Relaxed structures: amorphous Ga68In32 oxide

A learned potential made each cell by melting and quenching, and DFT then relaxed it at 0 K.

A cell of the glass, with its volume free (Ga27In13O60), relaxed in r2SCAN+rVV10:
100
Lattice="10.7535 0 0 0 10.7535 0 0 0 10.7535" pbc="T T T"
Ga 4.86 2.567 0.043
O 7.964 6.405 0.052
O 6.479 3.505 0.437
O 3.153 1.827 0.551
O 5.192 6.3 0.678
O 0.767 0.316 0.78
In 9.97 1.617 0.932
Ga 6.754 5.257 0.858
O 4.91 9.67 0.864
O 10.612 5.443 1.192
O 7.889 0.612 1.321
Ga 2.043 3.192 1.268
In 9.428 7.211 1.39
Ga 2.08 6.406 1.575
O 9.661 9.257 1.683
O 5.299 1.828 1.843
Ga 7.13 2.314 1.85
O 8.786 3.104 1.806
Ga 4.498 0.222 2.117
O 2.709 4.702 2.11
In 5.276 7.888 2.108
In 1.002 9.562 2.151
O 0.625 2.644 2.255
O 0.788 7.52 2.284
O 7.371 7.966 2.26
O 6.867 5.241 2.708
O 3.367 7.291 2.661
In 10.183 4.252 2.904
O 2.865 10.517 2.88
In 8.134 9.804 3.011
O 9.297 6.192 3.377
O 5.922 10.322 3.368
O 6.978 2.443 3.896
Ga 7.524 6.747 3.904
In 3.365 5.722 4.049
Ga 6.31 4.194 4.087
O 5.659 7.237 4.115
O 9.225 0.397 4.218
O 4.521 4.046 4.398
O 0.62 9.234 4.378
O 1.341 5.593 4.542
In 10.729 7.244 4.525
Ga 6.02 0.899 4.62
Ga 2.947 10.618 4.677
O 8.42 8.216 4.808
O 10.026 3.649 4.894
O 4.237 1.21 4.996
In 8.732 2.154 5.414
O 7.163 5.226 5.361
Ga 10.323 10.279 5.484
Ga 5.026 7.998 5.649
O 3.589 9.19 5.649
Ga 3.89 2.905 5.723
O 2.079 3.057 5.692
O 7.14 0.814 6.039
Ga 0.646 4.544 5.986
O 3.996 6.458 6.038
O 1.741 0.178 6.086
O 10.478 6.21 6.43
Ga 7.931 8.612 6.59
O 10.167 1.066 6.692
O 6.161 8.853 6.732
Ga 1.175 1.859 6.844
O 5.214 3.025 7.009
O 9.574 9.37 6.96
In 6.52 4.686 7.225
Ga 2.638 9.683 7.208
O 0.229 3.386 7.435
O 7.963 3.077 7.504
Ga 2.916 6.645 7.497
O 1.758 8.094 7.618
O 2.104 5.058 7.771
O 8.07 7.141 7.843
In 6.5 1.443 7.89
Ga 9.778 6.496 8.068
Ga 9.694 0.09 8.348
O 2.327 1.851 8.321
Ga 9.531 3.221 8.544
O 3.644 10.22 8.639
O 7.883 10.677 8.702
O 0.632 10.19 8.834
Ga 2.361 3.599 8.87
O 4.017 7.249 8.882
O 6.01 5.545 8.971
O 9.694 4.947 9.132
Ga 6.973 7.076 9.358
Ga 1.156 8.464 9.399
O 9.751 1.704 9.543
O 10.586 7.236 9.624
O 5.641 1.234 9.739
O 6.132 8.638 9.746
O 3.969 3.93 9.789
Ga 4.213 8.886 9.844
In 2.147 0.493 9.979
Ga 4.166 5.758 10.003
Ga 0.451 5.342 10.234
O 1.187 3.593 10.326
O 2.225 6.169 10.488
In 6.864 10.424 10.512
O 2.416 9.009 10.655

A cell of the glass, with its volume free (Ga27In13O60), relaxed in r2SCAN+rVV10:
100
Lattice="10.6828 0 0 0 10.6828 0 0 0 10.6828" pbc="T T T"
In 1.874 5.539 0.074
In 3.985 8.57 0.101
O 1.344 0.592 0.205
O 0.177 8.53 0.241
O 8.283 7.821 0.534
O 8.822 2.768 0.592
In 6.883 6.236 0.568
O 7.334 0.163 0.972
O 2.629 7.294 1.023
O 10.514 5.689 1.116
Ga 4.196 0.798 1.188
O 3.536 4.627 1.417
Ga 8.424 9.37 1.45
O 9.848 10.523 1.774
O 4.43 9.639 1.928
Ga 0.952 0.635 2.132
In 8.734 1.544 2.223
O 5.353 1.953 2.151
O 5.591 6.98 2.17
In 0.937 8.063 2.185
O 7.834 5.492 2.355
O 2.816 1.252 2.463
Ga 9.594 5.923 2.741
O 0.048 2.124 2.836
In 3.598 6.365 2.765
In 3.722 3.182 3.037
O 9.749 7.749 3.113
O 7.499 9.221 3.102
O 1.428 9.803 3.119
Ga 5.663 8.71 3.251
O 1.666 6.563 3.469
Ga 6.458 5.851 3.601
Ga 5.907 1.212 3.787
O 7.683 1.605 3.967
O 4.772 4.955 3.977
O 2.126 3.89 4.142
O 3.907 8.097 4.051
In 3.201 10.192 4.057
O 10.124 5.126 4.315
Ga 8.839 8.841 4.326
O 5.264 10.299 4.346
Ga 0.706 2.759 4.461
O 7.125 4.497 4.744
O 6.296 7.337 4.722
O 9.793 10.403 4.73
O 4.776 2.313 4.823
O 1.731 1.318 5.219
In 1.5 5.607 5.325
O 9.689 2.738 5.444
Ga 8.814 4.363 5.356
Ga 8.73 1.093 5.494
Ga 5.604 3.826 5.564
Ga 4.661 7.492 5.639
O 8.701 8.344 6.072
O 2.63 9.62 6.101
In 0.709 10.357 6.16
O 7.385 0.333 6.524
O 1.148 3.776 6.538
O 3.317 6.457 6.474
In 2.945 2.356 6.612
O 0.627 7.114 6.558
O 4.273 3.898 6.882
O 6.797 3.108 6.954
O 8.861 5.242 6.961
Ga 9.5 6.945 6.981
O 5.132 8.596 7.043
O 9.93 0.894 7.085
O 4.404 0.891 7.418
Ga 6.2 1.408 7.438
Ga 10.68 2.628 7.477
Ga 3.805 9.802 7.537
O 6.014 6.039 7.71
Ga 4.189 5.482 7.797
In 8.673 9.758 7.787
Ga 1.452 7.779 8.133
O 1.601 1.793 8.238
O 0.442 9.397 8.153
In 7.452 4.533 8.42
Ga 6.171 7.805 8.401
O 8.873 7.714 8.539
O 9.388 3.141 8.751
O 2.977 8.654 8.821
O 6.857 9.47 8.816
O 6.814 1.555 9.22
O 0.71 6.498 9.272
O 3.44 5.032 9.391
O 9.278 0.08 9.616
Ga 8.591 1.758 9.733
Ga 0.279 10.076 9.936
Ga 1.949 2.147 10.007
O 8.654 5.461 9.975
Ga 9.728 7.145 10.144
O 5.5 7.373 10.065
Ga 6.379 10.647 10.123
O 4.549 10.549 10.219
O 6.211 4.431 10.26
O 0.962 3.645 10.478
O 3.689 2.313 10.592
Ga 4.485 3.987 10.576
Ga 9.86 4.18 10.639

A cell of the glass, with its volume free (Ga27In13O60), relaxed in r2SCAN+rVV10:
100
Lattice="10.7497 0 0 0 10.7497 0 0 0 10.7497" pbc="T T T"
Ga 1.433 9.376 0.028
O 10.27 1.056 0.233
Ga 4.34 10.325 0.184
O 2.454 5.663 0.369
O 6.334 10.161 0.422
In 8.435 6.647 0.705
O 4.281 8.441 0.709
O 2.502 10.6 0.752
O 8.883 8.974 0.986
O 1.427 3.344 1.071
Ga 6.298 1.422 1.204
O 4.647 4.26 1.287
O 0.762 8.113 1.263
O 4.559 0.87 1.589
O 7.794 4.87 1.637
Ga 0.379 1.989 1.716
Ga 7.457 9.616 2.039
O 7.712 0.687 2.137
Ga 6.145 4.592 2.293
In 2.655 4.709 2.253
O 9.718 2.789 2.545
Ga 4.387 8.103 2.543
Ga 2.984 0.217 2.577
O 9.257 6.756 2.617
Ga 10.238 8.272 2.632
O 6.252 2.7 2.755
O 6.184 8.572 2.913
O 1.329 1.019 3.002
In 9.679 4.785 3.013
O 3.806 6.428 3.068
O 3.139 9.231 3.347
O 0.927 5.205 3.418
O 8.757 9.348 3.566
In 8.133 2.036 3.665
Ga 4.712 2.55 3.82
O 3.092 3.384 3.803
O 5.932 5.193 4.052
O 3.856 0.894 4.19
O 0.418 8.673 4.169
O 8.559 3.88 4.792
In 7.161 8.443 4.809
Ga 10.078 10.092 4.848
Ga 4.298 6.108 4.867
In 1.98 1.714 5.039
Ga 2.174 8.857 4.963
O 9.212 0.995 5.078
Ga 7.332 5.194 5.302
O 5.69 2.503 5.399
In 1.469 4.95 5.392
O 8.267 6.807 5.412
O 5.348 7.511 5.462
O 2.499 7.04 5.565
O 1.127 10.561 5.609
O 0.664 3.048 5.846
In 4.937 0.52 6.036
O 3.592 4.786 6.022
O 6.625 10.08 6.012
O 3.511 9.612 6.329
O 9.229 9.263 6.383
In 9.455 2.585 6.522
O 10.605 5.66 6.519
Ga 4.906 3.647 6.692
Ga 9.67 7.333 6.656
O 3.479 1.877 6.806
O 6.308 5.013 6.806
Ga 4.659 8.335 6.968
O 7.495 1.523 7.232
O 0.66 8.099 7.167
Ga 8.125 10.561 7.204
Ga 2.024 6.938 7.567
In 0.762 10.08 7.651
O 10.032 0.912 7.828
O 3.802 7.068 7.991
O 6.103 8.36 8.112
O 8.563 3.699 8.183
O 8.786 6.762 8.226
O 5.362 2.968 8.35
In 6.762 6.311 8.388
Ga 3.458 1.506 8.648
In 10.088 5.098 8.561
Ga 7.15 2.58 8.672
O 1.445 5.644 8.799
O 1.787 0.697 8.876
O 8.071 10.186 9.083
O 4.552 0.108 9.186
O 0.404 3.353 9.174
Ga 0.21 1.587 9.306
O 5.326 5.413 9.633
O 0.023 9.516 9.601
O 2.126 8.008 9.735
Ga 6.703 9.104 9.687
O 3.301 3.012 9.77
Ga 1.829 4.071 10.106
In 3.961 6.893 10.098
Ga 4.989 3.701 10.22
O 6.929 7.388 10.352
Ga 9.34 10.225 10.443
O 6.556 2.552 10.509
O 10.152 5.851 10.602
Ga 0.985 6.769 10.629

A cell of the glass, with its volume free (Ga27In13O60), relaxed in r2SCAN+rVV10:
100
Lattice="10.6935 0 0 0 10.6935 0 0 0 10.6935" pbc="T T T"
Ga 1.682 9.171 0.095
O 1.597 0.345 0.164
O 7.222 0.573 0.334
O 9.822 10.442 0.257
O 6.118 8.501 0.396
O 0.375 4.633 0.589
O 3.519 3.695 0.841
Ga 2.226 5.024 0.766
In 5.004 10.284 0.82
O 7.112 5.756 0.977
O 8.625 8.276 1.128
O 8.769 2.558 1.184
O 5.934 2.772 1.18
O 1.255 8.178 1.64
Ga 7.072 7.472 1.685
Ga 10.317 3.445 1.841
Ga 1.767 0.976 1.894
O 4.192 6.991 1.937
Ga 7.597 1.078 2.178
In 10.091 9.325 2.239
In 7.323 4.133 2.292
O 3.494 9.835 2.258
Ga 4.473 3.021 2.39
O 3.397 1.549 2.494
O 2.004 5.442 2.544
O 5.96 0.07 2.645
Ga 2.876 8.171 2.588
O 0.711 2.315 2.725
O 0.873 10.518 3.033
O 9.616 4.68 3.055
O 8.532 10.446 3.122
O 5.343 4.434 3.217
O 7.551 2.401 3.457
In 0.428 6.329 3.452
O 6.847 7.503 3.506
Ga 4.282 0.277 3.657
In 3.812 5.706 3.744
O 9.946 7.927 3.891
In 6.894 9.579 4.202
O 2.623 7.462 4.295
Ga 0.43 1.043 4.402
O 4.944 1.969 4.355
O 7.53 4.568 4.582
O 4.847 9.606 4.816
Ga 6.509 2.892 4.933
Ga 9.426 4.117 4.932
O 2.937 4.226 4.914
Ga 6.821 6.239 4.899
O 2.176 0.816 5.249
O 10.039 2.331 5.314
O 0.13 5.426 5.364
Ga 9.661 8.748 5.532
O 5.094 6.369 5.584
O 10.651 10.292 5.589
In 3.469 2.345 5.837
In 3.864 8.138 5.948
O 7.926 9.315 5.946
Ga 1.681 4.801 6.151
O 7.94 6.706 6.243
O 7.398 1.864 6.332
O 5.398 3.572 6.465
O 9.007 4.154 6.846
Ga 1.4 10.521 6.802
Ga 9.085 2.272 6.999
O 1.747 3.174 6.955
O 2.807 6.101 7.014
O 4.735 0.958 7.074
O 10.256 7.785 7.071
O 2.411 8.953 7.243
Ga 9.361 5.977 7.308
Ga 6.019 2.115 7.555
In 4.609 5.137 7.555
In 7.09 8.145 7.571
O 5.082 8.501 7.751
O 2.334 0.816 8.136
O 0.069 10.482 8.187
O 0.266 5.433 8.276
In 1.649 7.082 8.415
In 3.974 10.251 8.448
Ga 2.254 2.569 8.602
Ga 9.924 8.907 8.562
O 9.096 1.687 8.78
O 3.82 3.504 8.83
O 8.365 6.734 8.779
O 8.166 9.392 8.858
O 6.399 2.782 9.212
O 5.672 5.889 9.202
O 0.715 2.636 9.634
Ga 10.425 4.249 9.575
Ga 0.015 0.851 9.707
O 0.526 8.217 9.693
O 8.598 4.143 9.813
Ga 7.43 5.566 9.816
O 4.451 0.922 10.088
Ga 7.945 2.281 10.146
O 2.706 6.153 10.062
O 3.453 8.959 10.172
Ga 4.791 2.771 10.309
In 4.517 7.12 10.533
Ga 8.119 9.671 10.668

A cell of the glass, with its volume free (Ga27In13O60), relaxed in r2SCAN+rVV10:
100
Lattice="10.8011 0 0 0 10.8011 0 0 0 10.8011" pbc="T T T"
Ga 6.35 4.998 0.046
O 9.509 10.498 0.514
O 6.345 6.781 0.641
Ga 7.58 10.13 0.619
O 0.321 8.469 0.697
O 5.325 9.921 0.682
O 4.189 2.022 0.995
O 10.119 2.356 0.97
Ga 0.682 3.586 1.229
Ga 0.859 6.807 1.184
O 7.37 1.067 1.406
O 10.586 5.25 1.394
O 3.6 7.972 1.523
Ga 5.474 8.167 1.549
In 3.302 10.052 1.542
O 3.361 5.056 1.607
O 6.055 4.322 1.809
O 1.449 0.096 1.861
Ga 10.653 9.903 1.892
Ga 4.3 3.543 2.061
O 7.03 9.148 2.241
Ga 8.719 1.871 2.451
O 1.509 3.109 2.784
Ga 3.333 6.525 2.787
O 8.195 6.517 2.844
Ga 9.509 5.171 2.905
Ga 6.521 5.731 2.897
O 1.521 6.916 2.884
O 8.525 3.652 3.06
O 10.099 0.706 3.241
Ga 1.053 1.407 3.158
O 5.267 7.079 3.22
O 9.977 8.743 3.178
Ga 8.208 8.288 3.401
O 4.265 10.252 3.358
O 4.804 3.117 3.769
O 7.511 1.474 4.014
In 6.24 10.649 3.97
O 10.331 5.512 4.481
O 2.133 1.194 4.642
In 6.953 3.338 4.64
O 3.406 5.811 4.605
O 6.422 5.341 4.739
Ga 3.721 2.111 4.764
In 0.662 7.341 4.75
O 1.262 9.331 4.751
O 7.767 9.444 4.786
In 9.97 10.023 4.999
Ga 4.999 6.624 5.196
In 3.156 9.991 5.2
O 4.904 0.821 5.415
O 4.501 8.433 5.688
O 9.817 8.105 5.872
Ga 10.03 4.584 6.03
O 8.573 3.322 6.064
O 10.371 0.762 6.294
In 2.513 4.792 6.257
O 3.403 2.881 6.448
O 0.735 3.609 6.369
O 1.17 6.34 6.516
In 1.419 1.738 6.815
Ga 8.92 1.672 6.856
O 7.322 0.791 6.96
O 2.621 0.086 7.084
O 4.922 6.411 7.068
In 5.168 1.593 7.307
O 9.118 5.524 7.34
O 6.018 3.573 7.44
Ga 9.197 7.381 7.395
Ga 4.43 8.231 7.574
O 5.19 10.132 7.791
O 7.643 8.322 7.906
Ga 7.088 10.071 7.931
Ga 5.002 4.977 8.234
O 2.654 8.499 8.226
In 7.953 4.054 8.327
O 2.988 5.13 8.371
O 9.299 2.372 8.537
In 1.484 6.827 8.493
Ga 1.891 10.205 8.662
O 10.311 7.44 8.886
O 1.494 1.48 9.025
O 0.042 10.156 9.04
O 6.8 5.752 9.055
O 4.637 1.579 9.295
O 5.162 8.178 9.345
Ga 6.888 7.527 9.612
O 6.942 0.024 9.697
Ga 4.881 10.082 9.682
In 10.332 1.271 9.976
O 4.737 4.458 10.059
Ga 9.97 8.849 10.068
Ga 2.983 1.8 10.209
O 3.044 10.537 10.211
O 7.375 3.516 10.313
Ga 2.991 4.933 10.433
O 1.781 6.302 10.486
O 8.177 8.505 10.526
O 1.98 3.379 10.702
In 6.156 1.915 10.756
